Relaxed structures from a DFT study of N on C's site at the C core of the basal 30° Shockley partial in SiC (P63mc)

They can include metastable forms and reference structures, such as a clean host or a free molecule. Learned potentials proposed many of the starting structures, and made any amorphous part.

The defect in the dipole's cell (C447NSi448, net moment 1 μB), relaxed in r2SCAN:
896
Lattice="19.1785 -20.1684 -0.681 18.2296 20.1684 0.7312 0 0 12.3107" pbc="T T T"
Si 20.816 -2.199 0.13
C 15.369 -0.333 0.068
Si 11.767 0.243 0.109
C 17.271 -17.957 0.194
Si 20.838 -17.333 0.198
C 20.896 -5.353 0.241
Si 19.105 -4.728 0.227
C 19.051 -2.834 0.154
C 24.432 -2.8 0.184
Si 15.479 -2.22 0.184
Si 26.208 -2.137 0.197
C 15.553 -15.434 0.287
C 20.889 -15.443 0.251
Si 19.115 -14.809 0.261
C 19.142 -12.913 0.292
C 24.502 -12.927 0.316
Si 15.585 -12.287 0.325
Si 20.926 -12.29 0.293
C 15.592 -10.401 0.324
C 20.933 -10.398 0.303
Si 17.369 -9.771 0.302
Si 22.714 -9.762 0.324
C 17.36 -7.878 0.283
C 22.706 -7.861 0.318
Si 15.58 -7.258 0.298
Si 20.918 -7.244 0.284
C 15.558 -5.373 0.269
Si 13.777 -4.749 0.309
Si 24.473 -4.696 0.278
C 13.727 -2.857 0.264
C 13.806 -12.902 0.365
C 10.258 -10.388 0.428
C 26.288 -10.403 0.386
Si 12.037 -9.77 0.375
C 12.032 -7.886 0.356
Si 10.255 -7.274 0.417
Si 26.285 -7.211 0.393
C 10.252 -5.397 0.426
C 26.281 -5.299 0.359
Si 10.235 -2.27 0.446
N 10.223 -0.507 0.432
Si 28.071 -9.768 0.452
C 28.067 -7.856 0.478
Si 8.483 -4.771 0.508
Si 29.895 -4.699 0.545
C 31.673 -5.351 0.598
C 8.488 -2.885 0.565
C 29.94 -2.801 0.605
C 3.225 -2.842 0.67
Si 5.006 -2.219 0.656
Si 31.754 -2.191 0.691
C 5.094 -0.325 0.749
Si 8.671 0.236 0.72
C 31.88 -0.297 0.838
Si 3.337 0.312 0.777
Si 35.422 0.321 0.84
Si 30.142 0.345 0.911
C 3.43 2.202 0.877
Si 7.049 2.785 0.949
C 8.844 2.107 1.008
C 30.202 2.243 1.026
Si 33.74 2.846 0.963
C 7.09 4.683 1.002
Si 5.304 5.337 0.969
Si 7.112 7.86 1.043
Si 28.48 2.972 1.143
Si 10.695 5.293 1.125
Si 32.018 5.375 1.07
C 10.689 7.209 1.126
C 28.491 4.828 1.164
Si 26.71 5.422 1.241
C 26.709 7.3 1.233
Si 12.472 7.851 1.206
Si 28.488 7.907 1.173
C 12.464 9.752 1.217
Si 24.927 10.402 1.229
C 24.93 12.284 1.225
Si 12.472 12.923 1.249
C 24.998 2.253 1.315
C 12.493 4.674 1.254
C 23.182 4.754 1.322
Si 16.076 5.348 1.325
Si 21.404 5.373 1.342
C 16.052 7.244 1.282
C 21.384 7.265 1.309
Si 17.828 7.876 1.304
Si 23.154 7.898 1.285
C 17.818 9.765 1.293
C 23.15 9.778 1.267
Si 14.248 10.389 1.262
Si 19.597 10.399 1.294
C 14.253 12.29 1.283
C 19.604 12.293 1.302
Si 17.828 12.915 1.31
Si 23.16 12.911 1.272
C 17.853 14.805 1.342
C 23.177 14.795 1.304
Si 16.082 15.438 1.341
Si 21.412 15.433 1.34
Si 25.073 0.353 1.436
C 14.336 2.185 1.419
C 19.704 2.216 1.425
Si 12.514 2.773 1.352
Si 17.915 2.836 1.423
Si 23.223 2.866 1.371
C 17.864 4.725 1.356
C 16.133 17.334 1.403
Si 17.924 17.964 1.42
C 23.342 -0.297 1.524
Si 19.802 0.32 1.528
C 18.004 19.859 1.499
C 18.051 -0.322 1.563
Si 14.457 0.292 1.597
C 19.933 -17.959 1.723
Si 18.168 -17.329 1.741
C 16.39 -2.846 1.723
C 21.73 -2.822 1.692
Si 18.147 -2.21 1.679
Si 23.501 -2.181 1.688
C 12.693 -0.36 1.691
C 18.216 -15.439 1.795
Si 16.447 -14.805 1.825
Si 21.792 -14.814 1.8
C 21.819 -12.915 1.83
Si 18.252 -12.289 1.835
C 18.26 -10.401 1.839
Si 20.039 -9.767 1.839
C 14.697 -7.883 1.847
C 20.031 -7.871 1.824
Si 18.248 -7.252 1.815
C 18.225 -5.364 1.778
C 23.582 -5.334 1.819
Si 16.44 -4.739 1.789
Si 21.782 -4.717 1.774
C 27.207 -2.721 1.816
Si 12.838 -2.241 1.813
C 16.471 -12.912 1.855
Si 12.924 -12.274 1.914
Si 23.606 -12.293 1.853
C 12.928 -10.396 1.906
C 23.61 -10.396 1.87
Si 14.704 -9.772 1.867
Si 25.394 -9.76 1.915
C 25.388 -7.848 1.921
Si 12.917 -7.269 1.884
Si 23.598 -7.23 1.861
C 12.901 -5.387 1.867
Si 27.191 -4.654 1.904
Si 9.365 -9.771 1.974
C 9.363 -7.894 1.961
Si 7.59 -7.273 2.024
Si 28.966 -7.224 2.035
Si 11.124 -4.769 1.957
C 11.089 -2.87 1.982
C 7.598 -5.396 2.05
C 28.976 -5.318 2.052
Si 5.836 -4.749 2.112
Si 7.646 -2.252 2.145
Si 29.052 -2.159 2.145
Si 32.582 -4.722 2.161
C 5.868 -2.857 2.176
C 32.633 -2.825 2.229
Si 2.35 -2.208 2.22
Si 34.432 -2.201 2.269
C 7.772 -0.361 2.251
C 2.426 -0.313 2.295
Si 0.671 0.319 2.318
Si 6.004 0.291 2.304
Si 27.635 0.55 2.348
C 34.521 -0.306 2.368
Si 32.763 0.33 2.404
Si 4.341 2.823 2.437
C 29.274 -0.293 2.456
C 6.118 2.179 2.455
C 32.845 2.22 2.497
C 4.393 4.715 2.492
Si 9.78 2.726 2.63
Si 31.093 2.862 2.567
C 9.791 4.644 2.631
C 31.125 4.751 2.615
Si 8.001 5.309 2.564
C 8.008 7.221 2.587
C 27.62 2.369 2.706
Si 29.37 5.419 2.695
C 29.377 7.297 2.704
Si 9.793 7.849 2.655
C 9.787 9.755 2.681
Si 11.569 10.392 2.746
Si 25.851 2.919 2.825
C 25.827 4.792 2.798
Si 13.394 5.324 2.795
Si 24.054 5.398 2.845
C 13.374 7.228 2.759
C 18.721 7.255 2.849
C 24.043 7.283 2.821
Si 15.154 7.864 2.809
Si 20.494 7.885 2.846
Si 25.818 7.905 2.778
C 15.144 9.758 2.807
C 20.486 9.771 2.831
C 25.816 9.78 2.76
Si 16.925 10.394 2.83
Si 22.262 10.404 2.811
C 11.57 12.3 2.773
C 16.932 12.291 2.844
C 22.268 12.292 2.813
Si 15.153 12.915 2.832
Si 20.496 12.916 2.841
C 11.604 2.127 2.894
C 22.356 2.23 2.929
Si 15.238 2.822 2.944
Si 20.576 2.848 2.95
C 15.191 4.712 2.864
C 20.527 4.736 2.892
Si 18.745 5.361 2.888
C 15.179 14.808 2.864
C 20.518 14.803 2.873
Si 18.75 15.436 2.891
C 18.797 17.331 2.949
C 26.053 -0.246 2.99
Si 22.445 0.336 3.043
C 17.038 2.206 2.972
C 15.415 -0.336 3.125
C 20.698 -0.311 3.087
Si 17.155 0.31 3.084
C 19.05 -2.834 3.233
Si 20.814 -2.199 3.209
C 17.27 -17.956 3.271
Si 20.835 -17.331 3.275
C 20.887 -15.441 3.329
Si 19.113 -14.808 3.339
C 15.568 -5.379 3.345
C 20.896 -5.353 3.32
Si 19.105 -4.729 3.305
C 13.755 -2.874 3.331
C 24.448 -2.786 3.261
Si 15.499 -2.224 3.255
Si 26.236 -2.117 3.28
Si 11.792 0.242 3.279
C 15.553 -15.434 3.363
C 13.807 -12.903 3.442
C 19.141 -12.913 3.369
C 24.499 -12.923 3.394
Si 15.586 -12.288 3.401
Si 20.925 -12.289 3.37
C 15.594 -10.404 3.4
C 20.932 -10.398 3.381
Si 17.37 -9.773 3.379
Si 22.714 -9.763 3.402
C 12.034 -7.895 3.433
C 17.364 -7.88 3.36
C 22.706 -7.862 3.396
Si 15.585 -7.263 3.375
Si 20.919 -7.244 3.362
C 26.283 -5.299 3.435
Si 13.789 -4.763 3.383
Si 24.479 -4.689 3.355
C 10.256 -10.389 3.505
C 26.288 -10.403 3.463
Si 12.037 -9.776 3.452
Si 28.071 -9.768 3.529
Si 10.253 -7.291 3.489
Si 26.285 -7.211 3.47
C 10.248 -5.424 3.497
C 28.067 -7.855 3.555
Si 8.478 -4.792 3.591
Si 29.894 -4.7 3.627
Si 10.234 -2.325 3.606
C 31.673 -5.351 3.676
C 8.475 -2.918 3.657
C 3.216 -2.844 3.745
C 29.936 -2.803 3.695
Si 4.993 -2.22 3.731
Si 31.749 -2.187 3.776
C 5.067 -0.325 3.811
Si 3.321 0.314 3.845
C 31.861 -0.293 3.935
Si 8.586 0.26 3.867
Si 35.424 0.322 3.917
Si 30.102 0.353 4.007
C 3.425 2.204 3.954
Si 7.034 2.803 4.031
Si 33.74 2.846 4.04
Si 5.299 5.344 4.047
C 8.81 2.138 4.096
C 30.205 2.241 4.11
C 7.082 4.696 4.08
Si 32.019 5.375 4.147
Si 7.111 7.861 4.12
C 10.217 -0.512 4.158
Si 28.474 2.928 4.229
C 28.486 4.804 4.245
Si 10.7 5.296 4.199
C 10.691 7.211 4.202
C 12.504 4.686 4.326
Si 26.712 5.416 4.319
C 26.709 7.295 4.31
Si 12.473 7.852 4.282
Si 28.487 7.907 4.251
C 12.465 9.753 4.294
C 23.15 9.778 4.344
Si 14.249 10.389 4.34
Si 24.927 10.401 4.306
C 24.93 12.283 4.302
Si 12.472 12.923 4.327
Si 23.159 12.909 4.349
C 24.997 2.262 4.39
Si 12.539 2.792 4.418
Si 23.223 2.866 4.446
C 17.865 4.725 4.434
C 23.181 4.754 4.399
Si 16.077 5.348 4.402
Si 21.404 5.373 4.419
C 16.052 7.245 4.36
C 21.383 7.265 4.387
Si 17.828 7.876 4.382
Si 23.154 7.898 4.362
C 17.818 9.765 4.371
Si 19.597 10.399 4.371
C 14.253 12.291 4.361
C 19.604 12.293 4.38
Si 17.828 12.915 4.388
C 17.853 14.805 4.42
C 23.173 14.792 4.379
Si 16.082 15.438 4.419
Si 21.409 15.432 4.417
Si 25.112 0.37 4.497
C 14.36 2.189 4.489
C 19.706 2.216 4.504
Si 17.917 2.836 4.501
C 16.133 17.334 4.48
Si 17.923 17.964 4.498
C 18.051 -0.32 4.648
C 23.361 -0.288 4.586
Si 14.544 0.295 4.65
Si 19.802 0.321 4.61
C 18.004 19.86 4.576
C 12.854 -0.372 4.728
C 19.932 -17.959 4.802
Si 18.167 -17.329 4.819
C 16.393 -2.846 4.805
C 21.733 -2.819 4.768
Si 18.149 -2.209 4.76
Si 23.505 -2.173 4.761
C 18.215 -15.439 4.873
Si 16.446 -14.805 4.903
Si 21.789 -14.81 4.878
C 16.471 -12.912 4.933
C 21.817 -12.913 4.908
Si 18.252 -12.29 4.913
Si 23.606 -12.293 4.931
C 18.26 -10.402 4.918
C 23.61 -10.396 4.949
Si 14.709 -9.779 4.945
Si 20.039 -9.768 4.917
C 14.708 -7.896 4.924
C 20.031 -7.872 4.902
Si 18.248 -7.253 4.894
Si 23.598 -7.23 4.937
C 12.932 -5.424 4.942
C 18.226 -5.365 4.857
C 23.583 -5.334 4.893
Si 16.442 -4.74 4.868
Si 21.784 -4.716 4.851
C 27.198 -2.731 4.898
Si 12.88 -2.267 4.873
Si 12.925 -12.275 4.991
C 12.929 -10.398 4.984
Si 25.394 -9.759 4.993
C 9.363 -7.897 5.041
C 25.388 -7.847 4.998
Si 12.932 -7.29 4.96
Si 11.157 -4.845 5.018
Si 27.189 -4.657 4.983
C 11.173 -3.016 5.02
Si 9.365 -9.774 5.054
Si 7.588 -7.279 5.104
Si 28.965 -7.225 5.113
C 7.59 -5.406 5.13
C 28.973 -5.322 5.131
Si 5.829 -4.756 5.189
Si 32.584 -4.723 5.238
Si 7.604 -2.251 5.211
Si 29.023 -2.147 5.224
C 5.843 -2.869 5.251
C 32.638 -2.828 5.305
Si 2.35 -2.208 5.299
Si 34.435 -2.201 5.346
C 7.613 -0.359 5.318
C 2.429 -0.312 5.377
C 34.529 -0.306 5.443
Si 0.671 0.319 5.398
Si 5.926 0.303 5.382
C 29.162 -0.262 5.517
Si 32.775 0.331 5.473
C 6.1 2.189 5.533
Si 4.332 2.832 5.515
C 32.849 2.221 5.575
Si 31.097 2.864 5.641
C 4.388 4.721 5.569
Si 8.004 5.31 5.64
Si 9.801 2.737 5.691
C 9.798 4.652 5.705
C 31.127 4.752 5.692
C 8.009 7.222 5.665
Si 9.793 7.849 5.732
C 27.591 2.373 5.779
Si 29.372 5.422 5.764
C 13.375 7.231 5.837
C 29.377 7.298 5.779
C 9.787 9.755 5.758
C 25.815 9.779 5.837
Si 11.57 10.392 5.824
C 10.252 -0.521 5.91
C 11.643 2.153 5.947
Si 25.837 2.929 5.9
C 15.191 4.714 5.944
C 25.821 4.799 5.878
Si 13.396 5.329 5.875
Si 24.05 5.401 5.923
C 18.721 7.255 5.927
C 24.041 7.285 5.899
Si 15.154 7.865 5.888
Si 20.493 7.885 5.924
Si 25.817 7.904 5.855
C 15.144 9.759 5.885
C 20.486 9.771 5.909
Si 16.926 10.394 5.908
Si 22.263 10.403 5.889
C 11.57 12.3 5.851
C 16.932 12.291 5.922
C 22.269 12.292 5.891
Si 15.153 12.915 5.91
Si 20.496 12.915 5.92
C 15.18 14.807 5.942
C 25.947 -0.284 6.046
C 22.359 2.231 6.007
Si 15.241 2.824 6.022
Si 20.578 2.847 6.029
C 20.528 4.736 5.97
Si 18.745 5.36 5.966
C 20.518 14.802 5.952
Si 18.75 15.436 5.969
C 18.796 17.331 6.027
Si 22.456 0.336 6.114
Si 27.589 0.554 6.142
C 17.04 2.207 6.052
C 15.417 -0.332 6.222
C 20.706 -0.31 6.166
Si 11.883 0.263 6.175
Si 17.157 0.312 6.176
C 19.052 -2.833 6.313
C 24.431 -2.799 6.34
Si 15.501 -2.221 6.339
Si 20.817 -2.198 6.288
C 17.27 -17.956 6.35
Si 20.834 -17.331 6.355
C 15.553 -15.434 6.442
C 20.887 -15.441 6.407
Si 19.113 -14.808 6.417
C 19.141 -12.913 6.448
Si 20.925 -12.289 6.449
C 17.365 -7.88 6.439
Si 20.919 -7.244 6.439
C 15.569 -5.378 6.424
C 20.897 -5.353 6.397
Si 19.106 -4.728 6.384
Si 24.473 -4.695 6.434
C 13.757 -2.871 6.417
Si 26.208 -2.137 6.352
C 13.806 -12.903 6.521
C 24.502 -12.926 6.471
Si 15.585 -12.289 6.481
C 15.594 -10.405 6.481
C 20.932 -10.397 6.459
C 26.288 -10.403 6.541
Si 12.038 -9.776 6.531
Si 17.37 -9.773 6.458
Si 22.714 -9.762 6.48
C 12.035 -7.896 6.511
C 22.706 -7.861 6.474
Si 15.586 -7.263 6.453
Si 26.285 -7.211 6.548
C 26.28 -5.299 6.515
Si 13.79 -4.763 6.461
Si 10.26 -2.33 6.491
C 10.257 -10.39 6.585
Si 28.071 -9.768 6.607
C 28.067 -7.855 6.633
Si 10.253 -7.293 6.571
C 10.249 -5.427 6.572
Si 8.482 -4.787 6.656
Si 29.895 -4.699 6.7
C 8.491 -2.908 6.699
C 31.673 -5.351 6.753
C 3.217 -2.845 6.826
C 29.94 -2.801 6.76
Si 4.993 -2.221 6.811
Si 31.754 -2.191 6.847
Si 8.67 0.24 6.768
C 5.061 -0.326 6.91
Si 3.318 0.314 6.938
C 31.881 -0.297 6.994
Si 35.422 0.321 6.997
C 3.423 2.204 7.034
Si 30.143 0.345 7.067
Si 7.052 2.786 7.099
Si 33.74 2.846 7.119
Si 5.304 5.338 7.123
C 8.851 2.112 7.151
C 30.202 2.243 7.182
C 7.091 4.685 7.155
Si 32.018 5.375 7.226
Si 7.112 7.861 7.198
Si 28.48 2.972 7.298
C 28.491 4.828 7.319
Si 10.7 5.299 7.278
C 10.69 7.213 7.28
Si 28.488 7.905 7.329
C 12.502 4.691 7.406
Si 26.71 5.421 7.396
C 16.051 7.245 7.439
C 26.708 7.299 7.388
Si 12.473 7.852 7.361
Si 23.154 7.897 7.441
C 12.465 9.753 7.372
C 17.818 9.765 7.449
C 23.149 9.777 7.423
Si 14.249 10.389 7.418
Si 19.597 10.399 7.449
Si 24.927 10.4 7.385
C 14.254 12.291 7.439
C 24.929 12.281 7.382
Si 12.473 12.923 7.405
Si 23.159 12.909 7.428
C 24.998 2.253 7.471
Si 12.537 2.8 7.491
Si 23.222 2.866 7.527
C 17.864 4.726 7.513
C 23.182 4.754 7.478
Si 16.075 5.349 7.482
Si 21.404 5.373 7.498
C 21.384 7.265 7.465
Si 17.827 7.876 7.46
C 19.604 12.293 7.458
Si 17.828 12.915 7.466
C 17.853 14.805 7.498
C 23.173 14.791 7.46
Si 16.082 15.438 7.497
Si 21.409 15.431 7.496
Si 25.073 0.353 7.592
C 14.35 2.192 7.566
C 19.704 2.216 7.583
Si 17.915 2.836 7.581
C 16.133 17.334 7.559
Si 17.923 17.964 7.577
C 18.051 -0.32 7.732
C 23.342 -0.297 7.681
Si 14.484 0.298 7.724
Si 19.802 0.321 7.691
C 18.003 19.86 7.657
C 21.729 -2.822 7.85
Si 18.148 -2.209 7.841
Si 23.5 -2.181 7.844
C 12.734 -0.355 7.78
C 19.933 -17.959 7.88
Si 18.168 -17.329 7.898
C 18.225 -5.364 7.935
Si 16.44 -4.738 7.947
Si 21.782 -4.717 7.93
C 16.39 -2.844 7.887
Si 12.844 -2.242 7.939
C 18.216 -15.439 7.951
Si 16.447 -14.805 7.981
Si 21.793 -14.814 7.955
C 16.471 -12.912 8.012
C 21.819 -12.915 7.985
Si 18.252 -12.289 7.992
Si 23.607 -12.294 8.008
C 18.26 -10.401 7.996
C 23.61 -10.396 8.026
Si 14.704 -9.773 8.023
Si 20.039 -9.767 7.995
C 14.699 -7.884 8.001
C 20.031 -7.871 7.98
Si 12.92 -7.272 8.037
Si 18.248 -7.252 7.972
Si 23.598 -7.23 8.017
C 12.907 -5.392 8.018
C 23.582 -5.334 7.975
C 27.207 -2.721 7.972
Si 12.924 -12.274 8.071
C 12.928 -10.396 8.063
Si 9.365 -9.771 8.133
Si 25.394 -9.76 8.07
C 9.364 -7.894 8.122
C 25.388 -7.848 8.076
Si 11.13 -4.781 8.082
Si 27.191 -4.654 8.06
C 11.103 -2.891 8.067
Si 7.59 -7.275 8.18
Si 28.966 -7.224 8.19
C 7.597 -5.4 8.204
C 28.976 -5.318 8.207
Si 5.837 -4.75 8.264
Si 32.582 -4.722 8.317
C 5.87 -2.859 8.322
Si 7.652 -2.255 8.273
Si 29.052 -2.159 8.3
C 32.633 -2.825 8.385
Si 2.351 -2.208 8.378
Si 34.432 -2.201 8.425
C 7.78 -0.364 8.351
Si 6.009 0.292 8.437
C 2.426 -0.313 8.46
C 34.521 -0.306 8.524
Si 0.671 0.319 8.479
Si 27.635 0.551 8.503
C 29.274 -0.293 8.611
Si 32.763 0.33 8.56
C 6.124 2.178 8.605
Si 4.344 2.823 8.589
C 4.394 4.715 8.646
C 32.845 2.22 8.653
Si 31.093 2.862 8.723
Si 8.003 5.309 8.717
C 8.008 7.222 8.742
Si 9.792 2.73 8.768
C 9.793 4.648 8.781
C 31.125 4.751 8.771
Si 9.793 7.849 8.81
C 9.787 9.755 8.836
C 27.62 2.37 8.861
Si 29.37 5.42 8.851
C 13.374 7.229 8.917
C 29.377 7.297 8.86
Si 25.818 7.905 8.934
C 25.816 9.78 8.916
Si 11.57 10.392 8.902
C 11.57 12.3 8.929
C 11.628 2.16 9.023
Si 25.851 2.919 8.98
C 15.187 4.711 9.023
C 20.526 4.736 9.048
C 25.827 4.792 8.954
Si 13.392 5.326 8.956
Si 18.744 5.361 9.045
Si 24.054 5.398 9
C 18.721 7.255 9.005
C 24.043 7.283 8.977
Si 15.153 7.865 8.966
Si 20.493 7.885 9.002
C 15.144 9.758 8.963
C 20.486 9.771 8.987
Si 16.925 10.394 8.985
Si 22.262 10.403 8.967
C 16.932 12.291 9
C 22.269 12.292 8.97
Si 15.153 12.915 8.988
Si 20.496 12.915 8.998
C 15.179 14.808 9.02
C 20.518 14.802 9.03
Si 18.75 15.436 9.047
C 26.054 -0.246 9.145
C 17.031 2.205 9.13
C 22.355 2.23 9.085
Si 15.233 2.821 9.103
Si 20.575 2.848 9.107
C 18.797 17.331 9.106
C 20.697 -0.311 9.247
Si 17.134 0.31 9.249
Si 22.444 0.336 9.201
C 15.376 -0.331 9.293
Si 11.825 0.283 9.281
C 17.271 -17.956 9.427
Si 20.839 -17.334 9.431
C 19.049 -2.833 9.393
C 24.448 -2.787 9.416
Si 15.482 -2.219 9.413
Si 20.813 -2.198 9.367
Si 26.236 -2.117 9.436
C 15.553 -15.434 9.519
C 20.89 -15.443 9.484
Si 19.115 -14.809 9.495
C 19.142 -12.914 9.525
C 24.501 -12.925 9.549
Si 20.926 -12.29 9.526
C 20.932 -10.398 9.537
Si 17.369 -9.771 9.535
C 17.361 -7.877 9.516
Si 15.581 -7.258 9.531
Si 20.918 -7.244 9.518
C 15.559 -5.372 9.501
C 20.895 -5.353 9.476
Si 13.777 -4.751 9.538
Si 19.104 -4.728 9.462
Si 24.479 -4.689 9.511
C 13.729 -2.858 9.488
C 13.807 -12.902 9.598
Si 15.585 -12.287 9.558
C 15.592 -10.402 9.557
C 26.288 -10.403 9.619
Si 12.037 -9.77 9.609
Si 22.714 -9.763 9.558
C 12.033 -7.887 9.589
C 22.705 -7.862 9.551
Si 10.256 -7.274 9.646
Si 26.285 -7.211 9.625
C 10.253 -5.396 9.65
C 26.283 -5.299 9.59
C 10.232 -0.501 9.609
C 10.257 -10.386 9.663
Si 28.071 -9.768 9.685
C 28.067 -7.856 9.71
Si 8.477 -4.784 9.739
Si 10.234 -2.324 9.651
C 31.673 -5.351 9.832
Si 29.894 -4.7 9.782
C 8.478 -2.913 9.792
C 3.227 -2.842 9.9
C 29.936 -2.803 9.85
Si 5.009 -2.22 9.883
Si 31.749 -2.187 9.932
C 5.103 -0.326 9.968
Si 3.341 0.311 10.003
Si 8.637 0.271 9.971
C 31.86 -0.293 10.09
Si 35.424 0.321 10.074
C 3.433 2.201 10.109
Si 30.102 0.353 10.162
C 8.831 2.139 10.242
Si 7.045 2.8 10.181
Si 33.74 2.846 10.196
C 7.086 4.693 10.233
Si 5.302 5.341 10.201
C 30.205 2.241 10.266
Si 32.019 5.375 10.303
Si 7.111 7.86 10.275
Si 28.474 2.929 10.385
C 28.486 4.804 10.401
Si 10.696 5.295 10.356
C 10.689 7.21 10.358
Si 12.472 7.851 10.44
Si 28.487 7.909 10.407
C 24.998 2.262 10.545
C 12.495 4.681 10.489
Si 26.712 5.417 10.475
C 16.051 7.244 10.517
C 21.384 7.266 10.542
C 26.71 7.297 10.466
Si 17.827 7.875 10.538
Si 23.154 7.898 10.518
C 12.464 9.752 10.45
C 17.818 9.765 10.526
C 23.151 9.778 10.5
Si 14.248 10.389 10.495
Si 19.597 10.399 10.527
Si 24.927 10.403 10.463
C 14.253 12.29 10.516
C 19.604 12.293 10.536
C 24.931 12.286 10.46
Si 12.472 12.923 10.482
Si 17.828 12.915 10.544
Si 23.16 12.911 10.505
C 23.178 14.795 10.536
C 14.339 2.189 10.649
Si 12.521 2.784 10.579
Si 23.223 2.867 10.602
C 17.862 4.724 10.591
C 23.182 4.755 10.554
Si 16.074 5.347 10.56
Si 21.404 5.374 10.574
C 17.854 14.805 10.576
Si 16.082 15.438 10.574
Si 21.413 15.433 10.573
C 16.134 17.334 10.636
C 23.362 -0.288 10.741
Si 25.112 0.37 10.653
C 19.7 2.215 10.661
Si 17.911 2.835 10.659
Si 17.924 17.964 10.655
C 18.005 19.859 10.735
C 18.036 -0.321 10.806
Si 14.464 0.296 10.818
Si 19.793 0.32 10.767
C 21.734 -2.82 10.924
Si 18.139 -2.209 10.916
Si 23.505 -2.173 10.916
C 12.714 -0.355 10.898
C 19.936 -17.96 10.956
Si 18.169 -17.33 10.975
C 18.217 -15.44 11.028
Si 21.792 -14.813 11.034
Si 18.245 -7.251 11.049
C 18.22 -5.363 11.012
C 23.583 -5.334 11.049
Si 16.434 -4.736 11.024
Si 21.784 -4.716 11.006
C 16.378 -2.842 10.962
Si 12.839 -2.24 11.03
Si 16.447 -14.805 11.059
C 16.471 -12.912 11.089
C 21.819 -12.915 11.063
Si 12.924 -12.272 11.147
Si 18.252 -12.289 11.069
Si 23.607 -12.294 11.086
C 12.928 -10.393 11.14
C 18.259 -10.401 11.073
C 23.61 -10.396 11.104
Si 14.704 -9.771 11.1
Si 20.038 -9.767 11.072
Si 25.394 -9.76 11.148
C 14.698 -7.883 11.079
C 20.029 -7.871 11.058
Si 12.92 -7.268 11.116
Si 23.598 -7.23 11.093
C 12.907 -5.389 11.099
Si 27.189 -4.657 11.138
C 27.198 -2.731 11.053
Si 9.367 -9.765 11.21
C 9.367 -7.883 11.197
C 25.389 -7.847 11.154
Si 11.132 -4.779 11.182
C 11.106 -2.901 11.196
Si 7.591 -7.271 11.26
Si 28.965 -7.226 11.268
C 7.598 -5.395 11.288
C 28.973 -5.322 11.286
Si 5.836 -4.749 11.344
Si 32.583 -4.724 11.394
C 5.865 -2.86 11.406
Si 7.636 -2.245 11.361
Si 29.023 -2.147 11.379
C 32.637 -2.828 11.46
Si 2.358 -2.208 11.454
Si 34.434 -2.201 11.501
C 7.722 -0.354 11.48
C 2.442 -0.313 11.532
Si 5.987 0.296 11.533
C 34.528 -0.306 11.599
Si 0.678 0.318 11.553
Si 32.774 0.331 11.628
C 29.162 -0.262 11.672
C 6.116 2.183 11.685
C 32.849 2.221 11.73
Si 4.342 2.826 11.669
C 4.393 4.717 11.724
Si 31.097 2.864 11.797
C 31.127 4.753 11.848
Si 8.001 5.31 11.796
C 8.007 7.221 11.821
C 27.591 2.373 11.934
Si 9.784 2.738 11.851
C 9.791 4.65 11.863
Si 29.372 5.422 11.919
C 29.378 7.299 11.934
Si 9.792 7.848 11.888
C 9.787 9.754 11.914
C 25.822 4.799 12.033
Si 13.389 5.322 12.034
C 13.373 7.226 11.995
Si 15.152 7.864 12.044
Si 25.819 7.907 12.01
C 15.143 9.757 12.04
C 25.818 9.783 11.993
Si 11.569 10.392 11.979
Si 22.263 10.404 12.044
C 11.569 12.299 12.006
C 22.269 12.294 12.047
C 11.599 2.126 12.115
Si 25.837 2.93 12.055
C 15.186 4.71 12.101
C 20.528 4.736 12.125
Si 18.745 5.36 12.121
Si 24.051 5.402 12.078
C 18.721 7.255 12.082
C 24.043 7.286 12.054
Si 20.494 7.885 12.079
C 20.487 9.771 12.064
Si 16.925 10.393 12.063
C 16.932 12.29 12.077
Si 15.153 12.914 12.065
Si 20.497 12.916 12.075
C 15.179 14.807 12.097
C 20.52 14.804 12.107
Si 18.752 15.437 12.124
C 25.947 -0.284 12.201
C 17.028 2.205 12.209
C 22.359 2.23 12.162
Si 15.228 2.819 12.183
Si 20.577 2.847 12.183
C 18.801 17.332 12.183
C 20.705 -0.311 12.317
Si 17.129 0.31 12.329
Si 22.456 0.336 12.267
Si 27.59 0.555 12.297
